Relaxed point defects in Sr2GeO4 (Pna21)

Each is one defect in a periodic cell, named by the atoms that it adds and removes. Nearby atoms may have rearranged, and its site needn't be the most stable one. Unless it was free, the lattice is the bulk crystal's, which may come from another functional.

Bi in place of one Ge atom (BiGe15O64Sr32, charge +1), loosely relaxed in HSE06:
112
Lattice="0 5.8771 -9.9356 0 -5.8771 -9.9356 -14.3065 0 0" pbc="T T T"
O -11.471 0.724 -18.614
O -6.702 0.116 -17.673
O -0.182 -0.291 -17.193
Sr -8.955 1.28 -17.202
Sr -12.619 1.055 -16.358
O -3.634 -0.021 -16.294
Sr -5.435 1.743 -16.233
O -10.03 -0.241 -15.639
Ge -10.934 -1.663 -15.056
Ge -3.776 -1.257 -15.042
Sr -7.748 -1.65 -14.903
Sr -0.641 -1.292 -14.886
O -0.567 1.293 -14.868
O -7.757 1.642 -14.849
O -5.365 -1.917 -14.685
O -12.525 -0.991 -14.725
O -12.255 2.147 -14.016
O -5.172 0.928 -13.805
O -2.852 -0.796 -13.575
O -10.04 -2.038 -13.549
Sr -2.921 1.73 -13.513
O -9.832 3.487 -13.463
Sr -9.961 0.973 -13.446
Ge -6.821 1.314 -13.371
Ge -13.924 1.714 -13.44
O -0.42 -2.72 -12.708
O -7.595 -0.15 -12.69
O -0.345 3.168 -12.737
O -14.022 0.401 -12.286
O -7.054 -3.233 -12.248
Sr -12.458 -1.599 -12.215
Sr -5.304 -1.348 -12.185
O -7.007 2.63 -12.228
Sr -5.3 4.525 -12.175
Sr -12.566 4.412 -11.981
O -3.501 -2.959 -11.326
Sr -1.714 -1.155 -11.267
O -3.497 2.901 -11.349
Sr -1.763 4.732 -11.257
Sr -8.838 -1.785 -11.23
O -10.682 -0.013 -11.249
Sr -8.822 4.109 -11.239
O -11.428 -3.202 -10.674
O -4.267 0.226 -10.631
O -11.471 2.695 -10.617
Ge -10.534 -4.643 -10.109
Ge -3.38 -4.194 -10.069
Ge -10.538 1.28 -10.051
Ge -3.367 1.671 -10.088
Sr -13.723 -4.498 -9.917
Sr -6.521 -4.265 -9.928
O -6.538 -1.706 -9.87
O -13.696 -1.238 -9.895
Sr -13.676 1.315 -9.923
Sr -6.525 1.604 -9.913
O -6.522 4.153 -9.874
O -13.711 4.676 -9.858
O -1.76 1.034 -9.762
O -1.791 -4.846 -9.703
O -8.939 -3.998 -9.746
O -8.941 1.921 -9.718
O -1.984 3.882 -8.863
O -1.963 -1.952 -8.833
O -9.108 -0.964 -8.811
O -9.108 4.897 -8.819
Sr -11.397 -1.685 -8.687
O -4.286 -3.734 -8.597
O -11.424 0.842 -8.557
O -4.267 2.115 -8.605
Sr -4.24 -1.202 -8.542
Sr -11.364 4.091 -8.518
Sr -4.242 4.669 -8.529
Ge -0.306 -1.596 -8.405
Ge -7.453 -1.348 -8.386
Ge -0.345 4.275 -8.406
Ge -7.449 4.517 -8.402
O -13.879 -3.075 -7.736
O -6.72 0.127 -7.709
O -13.889 2.81 -7.739
O -7.265 -2.679 -7.259
O -0.078 -0.277 -7.266
O -7.255 3.192 -7.268
Sr -1.867 -4.253 -7.221
Sr -8.994 1.302 -7.206
Sr -1.864 1.611 -7.24
O -10.858 -3.033 -6.637
O -3.628 -0.034 -6.353
Sr -12.637 1.245 -6.291
Sr -5.426 1.752 -6.3
O -10.779 2.937 -6.326
O -2.88 3.18 -5.668
O -2.887 -2.7 -5.638
O -10.037 -0.285 -5.562
Ge -3.801 -1.261 -5.095
Bi -11.106 -1.935 -5.001
Sr -0.737 -1.257 -4.958
Sr -7.735 -1.655 -4.927
O -0.642 1.285 -4.899
O -7.807 1.685 -4.898
O -5.379 -1.933 -4.741
O -12.685 -0.83 -4.544
O -5.197 0.954 -3.894
O -12.36 2.037 -3.865
O -2.891 -0.795 -3.622
Sr -10.077 1.292 -3.566
Sr -2.938 1.752 -3.576
Ge -6.849 1.313 -3.441
Ge -14.017 1.66 -3.431
O -7.558 -0.169 -2.757
O -14.257 0.38 -2.254
O -10.633 0.017 -1.455
O -4.275 0.237 -0.686

Bi in place of one Ge atom (BiGe15O64Sr32, atomic moments summing to 0.9 μB), relaxed in HSE06:
112
Lattice="0 5.8771 -9.9356 0 -5.8771 -9.9356 -14.3065 0 0" pbc="T T T"
O -11.499 0.669 -18.643
O -6.668 0.107 -17.702
O -0.153 -0.293 -17.197
Sr -8.937 1.255 -17.209
Sr -1.856 1.62 -17.127
O -3.64 -0.017 -16.288
Sr -12.578 1.077 -16.336
Sr -5.433 1.759 -16.229
O -10.02 -0.247 -15.61
Ge -10.939 -1.664 -15.036
Ge -3.793 -1.256 -15.04
Sr -7.775 -1.64 -14.899
Sr -0.64 -1.315 -14.878
O -7.745 1.641 -14.865
O -0.628 1.236 -14.841
O -5.389 -1.899 -14.69
O -12.528 -0.982 -14.716
O -12.321 2.047 -13.926
O -5.168 0.947 -13.803
O -2.875 -0.824 -13.563
O -10.036 -2.086 -13.549
Sr -10.016 1.089 -13.472
Sr -2.907 1.719 -13.502
O -9.883 3.576 -13.503
Ge -6.825 1.314 -13.38
Ge -13.974 1.656 -13.412
O -0.447 -2.732 -12.678
O -7.581 -0.155 -12.696
O -0.398 3.131 -12.73
O -7.042 -3.233 -12.234
Sr -12.476 -1.599 -12.204
Sr -5.302 -1.348 -12.186
O -14.131 0.353 -12.244
O -7.015 2.628 -12.236
Sr -5.312 4.531 -12.185
Sr -12.549 4.372 -12.032
O -3.506 -2.962 -11.303
Sr -8.85 -1.784 -11.271
O -10.682 -0.004 -11.281
O -3.504 2.903 -11.338
Sr -8.845 4.111 -11.281
Sr -1.715 -1.16 -11.245
Sr -1.76 4.72 -11.247
O -11.455 -3.209 -10.655
O -4.257 0.225 -10.632
O -11.476 2.683 -10.626
Ge -10.549 -4.651 -10.111
Ge -10.534 1.272 -10.065
Ge -3.371 1.674 -10.076
Ge -3.384 -4.2 -10.05
Sr -13.721 -4.523 -9.905
Sr -6.527 -4.243 -9.924
O -6.518 -1.693 -9.889
O -13.69 -1.234 -9.859
Sr -13.68 1.313 -9.916
Sr -6.533 1.6 -9.929
O -6.518 4.138 -9.893
O -13.732 4.642 -9.876
O -8.954 -3.998 -9.758
O -1.801 -4.856 -9.676
O -1.768 1.039 -9.73
O -8.943 1.935 -9.741
O -9.086 -0.931 -8.877
O -1.957 -1.951 -8.806
O -1.993 3.887 -8.84
O -9.099 4.895 -8.827
Sr -11.359 -1.698 -8.674
O -4.29 -3.727 -8.583
O -11.422 0.843 -8.57
O -4.281 2.116 -8.601
Sr -4.239 -1.199 -8.537
Sr -11.368 4.079 -8.537
Sr -4.254 4.67 -8.522
Ge -0.298 -1.599 -8.373
Ge -7.449 -1.337 -8.413
Ge -0.344 4.271 -8.404
Ge -7.438 4.513 -8.422
O -13.883 -3.085 -7.706
O -6.713 0.132 -7.723
O -13.899 2.802 -7.733
O -7.251 -2.681 -7.303
O -7.246 3.2 -7.276
O -0.084 -0.282 -7.228
Sr -8.994 1.324 -7.22
Sr -1.868 1.608 -7.224
O -10.729 -3.118 -6.762
O -3.631 -0.034 -6.352
Sr -12.632 1.255 -6.276
Sr -5.434 1.753 -6.291
O -10.794 2.959 -6.334
O -2.913 3.175 -5.674
O -2.902 -2.704 -5.621
O -10.001 -0.213 -5.635
Bi -11.181 -1.86 -5.13
Ge -3.808 -1.258 -5.091
Sr -7.806 -1.652 -4.955
Sr -0.702 -1.217 -4.904
O -0.672 1.332 -4.886
O -7.788 1.708 -4.901
O -5.405 -1.9 -4.759
O -12.703 -0.597 -4.416
O -5.191 0.977 -3.878
O -12.388 2.134 -3.849
O -2.903 -0.786 -3.616
Sr -10.136 1.228 -3.606
Sr -2.93 1.768 -3.557
Ge -6.851 1.322 -3.441
Ge -14.02 1.66 -3.418
O -7.555 -0.165 -2.767
O -14.287 0.384 -2.24
O -10.641 0.016 -1.461
O -4.285 0.237 -0.673

Bi in place of one Ge atom (BiGe15O64Sr32, charge -1), loosely relaxed in HSE06:
112
Lattice="0 5.8771 -9.9356 0 -5.8771 -9.9356 -14.3065 0 0" pbc="T T T"
O -11.504 0.698 -18.645
O -6.659 0.097 -17.713
O -0.121 -0.331 -17.156
Sr -8.933 1.252 -17.202
Sr -1.826 1.578 -17.075
O -3.637 -0.034 -16.279
Sr -12.542 1.091 -16.333
Sr -5.428 1.762 -16.219
O -9.995 -0.271 -15.623
Ge -10.944 -1.673 -15.021
Ge -3.788 -1.284 -15.042
Sr -7.792 -1.647 -14.91
O -7.74 1.638 -14.863
Sr -0.562 -1.449 -14.845
O -0.652 1.168 -14.812
O -5.41 -1.869 -14.704
O -12.479 -0.873 -14.698
O -12.359 -3.507 -13.878
O -12.354 2.029 -13.882
O -5.154 0.978 -13.79
O -9.992 -2.1 -13.568
O -2.868 -0.89 -13.555
O -9.98 3.65 -13.566
Sr -10.056 1.146 -13.534
Sr -2.884 1.68 -13.49
Ge -6.821 1.308 -13.377
Ge -13.998 1.625 -13.399
O -0.35 -2.834 -12.665
O -7.547 -0.171 -12.697
O -0.419 3.123 -12.749
O -7.047 -3.252 -12.229
Sr -12.478 -1.6 -12.205
Sr -5.292 -1.378 -12.193
O -14.163 0.344 -12.205
O -7.043 2.622 -12.238
Sr -5.324 4.524 -12.203
Sr -12.585 4.39 -12.03
O -3.48 -2.984 -11.273
Sr -8.851 -1.779 -11.301
Sr -1.656 -1.235 -11.258
O -10.654 0.028 -11.333
O -3.501 2.885 -11.335
Sr -8.874 4.111 -11.32
Sr -1.768 4.71 -11.23
O -11.436 -3.186 -10.657
O -4.268 0.213 -10.637
O -11.481 2.699 -10.623
Ge -10.549 -4.635 -10.112
Ge -10.536 1.277 -10.091
Ge -3.371 1.651 -10.077
Sr -13.759 -4.475 -9.954
Ge -3.383 -4.223 -10.018
Sr -6.529 -4.247 -9.917
O -6.502 -1.704 -9.901
Sr -13.675 1.29 -9.904
Sr -6.535 1.599 -9.933
O -6.515 4.133 -9.91
O -13.733 4.662 -9.869
O -8.953 -3.989 -9.752
O -13.669 -1.262 -9.832
O -1.772 1.01 -9.722
O -8.949 1.946 -9.747
O -1.817 -4.889 -9.596
O -9.064 -0.926 -8.898
O -9.093 4.898 -8.859
O -1.933 -1.97 -8.791
O -1.984 3.873 -8.818
O -4.307 -3.728 -8.574
Sr -11.302 -1.739 -8.612
O -11.419 0.815 -8.604
O -4.28 2.103 -8.605
Sr -11.367 4.111 -8.551
Sr -4.22 -1.211 -8.549
Sr -4.252 4.651 -8.508
Ge -7.43 -1.339 -8.428
Ge -0.333 4.271 -8.398
Ge -7.436 4.511 -8.441
Ge -0.278 -1.618 -8.346
O -13.884 2.789 -7.755
O -13.872 -3.103 -7.674
O -6.706 0.132 -7.736
O -7.237 -2.689 -7.324
O -7.238 3.193 -7.299
O -0.059 -0.3 -7.203
Sr -8.995 1.328 -7.23
Sr -1.856 1.597 -7.215
O -10.62 -3.096 -6.663
O -3.618 -0.062 -6.366
O -10.795 2.995 -6.371
Sr -12.593 1.28 -6.304
Sr -5.417 1.742 -6.271
O -10.1 -0.169 -5.693
O -2.961 3.13 -5.691
O -2.943 -2.746 -5.609
Bi -11.349 -1.783 -5.161
Ge -3.821 -1.276 -5.096
Sr -7.904 -1.659 -4.996
Sr -0.686 -1.146 -4.864
O -0.685 1.41 -4.917
O -7.776 1.687 -4.915
O -5.447 -1.859 -4.783
O -12.852 -0.138 -4.168
O -5.165 1.015 -3.844
O -2.91 -0.803 -3.625
Sr -10.222 1.211 -3.638
Ge -13.863 1.502 -3.497
Sr -2.817 1.755 -3.521
Ge -6.849 1.31 -3.444
O -7.553 -0.183 -2.782
O -0.115 0.415 -2.183
O -10.658 0.027 -1.454
O -4.275 0.214 -0.66
